Relaxed surfaces of PbTiO3 (P4mm)

Miller indices refer to the conventional cell with roughly a = 3.9 Å, c = 4.3 Å. A slab's termination, or an adsorbate's site, needn't be the most stable one. Unless it was free, the lattice is the bulk crystal's, which may come from another functional.

A (100) slab (12 O, 4 Pb and 4 Ti atoms), relaxed in r2SCAN with the first 10 atoms held:
20
Lattice="3.8422 0 0 0 4.4851 0 0 0 28.1476" pbc="T T F"
O 1.921 2.886 11.192
Pb 0 4.45 11.192
O 1.921 0.683 13.113
Ti 1.921 2.425 13.113
O 0 2.886 13.113
O 1.921 2.886 15.034
Pb 0 4.45 15.034
O 1.921 0.683 16.955
Ti 1.921 2.425 16.955
O 0 2.886 16.955
O 1.921 2.904 7.411
Pb 0 4.269 7.397
O 1.921 0.653 9.193
Ti 1.921 2.412 9.229
O 0 2.916 9.268
O 1.921 2.854 18.901
Pb 0 0.037 19.029
O 1.921 0.707 20.673
Ti 1.921 2.432 20.688
O 0 2.836 20.929

A (212) slab (24 O, 8 Pb and 8 Ti atoms), relaxed in r2SCAN with the first 16 atoms held:
40
Lattice="5.9058 0 0 -2.4996 8.2197 0 0 0 26.2692" pbc="T T F"
Ti 3.998 0.318 11.137
O 0.176 4.543 11.442
O 3.098 4.534 11.418
Pb -1.62 6.691 11.687
O 1.849 6.848 12.099
Ti 1.498 4.946 12.501
O 3.098 0.942 12.781
O 0.176 0.951 12.806
Pb 4.286 3.099 13.051
O 1.849 3.256 13.463
Ti 1.498 1.354 13.865
O 0.599 5.57 14.145
O 3.582 5.579 14.17
Pb 1.786 7.727 14.414
O -0.651 7.884 14.827
Ti -1.001 5.981 15.229
O -1.307 7.961 7.331
Pb 0.669 4.896 7.902
O -0.503 3.304 8.712
O 2.398 3.745 8.813
Ti -1.364 7.572 8.922
O -1.399 5.72 9.253
Ti 3.889 3.917 9.725
O 0.157 8.126 10.024
O 3.105 8.181 10.038
Pb 0.769 2.325 10.373
O 4.273 2.222 10.777
O 3.433 1.894 15.449
O 0.58 1.962 15.526
Pb 1.684 4.135 15.786
O -0.665 4.278 16.138
Ti 4.658 2.429 16.62
O 3.89 6.586 16.814
O 0.866 6.705 16.793
Pb 1.78 0.607 17.029
O 5.106 0.815 17.602
Ti 2.338 7.18 17.697
O 3.639 3.188 17.906
Pb -1.417 5.093 18.679
O 2.591 6.236 19.163

A (201) slab (42 O, 14 Pb and 14 Ti atoms), relaxed in r2SCAN with the first 28 atoms held:
70
Lattice="7.6844 0 0 0 9.7585 0 0 0 27.0614" pbc="T T F"
O 1.921 3.995 11.165
O 5.763 3.995 11.165
Ti 1.921 5.595 11.85
Ti 5.763 5.595 11.85
O 1.921 1.14 12.032
O 5.763 1.14 12.032
O 0 6.019 12.032
O 3.842 6.019 12.032
Pb 0 2.578 12.648
Pb 3.842 2.578 12.648
O 1.921 8.118 12.931
O 5.763 8.118 12.931
Ti 1.921 9.718 13.616
Ti 5.763 9.718 13.616
O 0 0.384 13.798
O 3.842 0.384 13.798
O 1.921 5.263 13.798
O 5.763 5.263 13.798
Pb 0 6.7 14.414
Pb 3.842 6.7 14.414
O 1.921 2.482 14.697
O 5.763 2.482 14.697
Ti 1.921 4.083 15.382
Ti 5.763 4.083 15.382
O 0 4.507 15.564
O 3.842 4.507 15.564
O 1.921 9.386 15.564
O 5.763 9.386 15.564
Pb 0 0.238 7.783
O 1.972 5.6 7.843
O 5.713 5.6 7.843
O 0 7.714 8.146
O 3.842 7.656 8.443
O 1.837 2.574 8.548
O 5.848 2.574 8.548
Ti 1.954 7.154 8.486
Ti 5.73 7.154 8.486
Pb 3.842 3.929 8.809
Pb 0 4.025 9.004
O 1.693 9.607 9.3
O 5.992 9.607 9.3
Ti 1.927 1.498 10.028
Ti 5.758 1.498 10.028
O 3.842 1.813 10.247
O 0 1.897 10.323
O 1.88 6.863 10.319
O 5.804 6.863 10.319
Pb 3.842 8.302 10.894
Pb 0 8.343 11.082
Pb 0 0.904 16.232
Pb 3.842 0.992 16.184
O 2.001 6.437 16.441
O 5.684 6.437 16.441
Ti 1.887 8.076 17.213
Ti 5.797 8.076 17.213
O 0 8.39 17.229
O 3.842 8.686 17.245
O 1.897 3.706 17.377
O 5.788 3.706 17.377
Pb 0 5.181 17.906
Pb 3.842 5.483 17.882
O 1.972 0.94 18.278
O 5.713 0.94 18.278
Ti 1.943 2.553 18.83
Ti 5.742 2.553 18.83
O 2.212 7.538 18.905
O 5.472 7.538 18.905
O 0 2.917 19.292
O 3.842 2.853 19.34
Pb 3.842 8.948 19.576
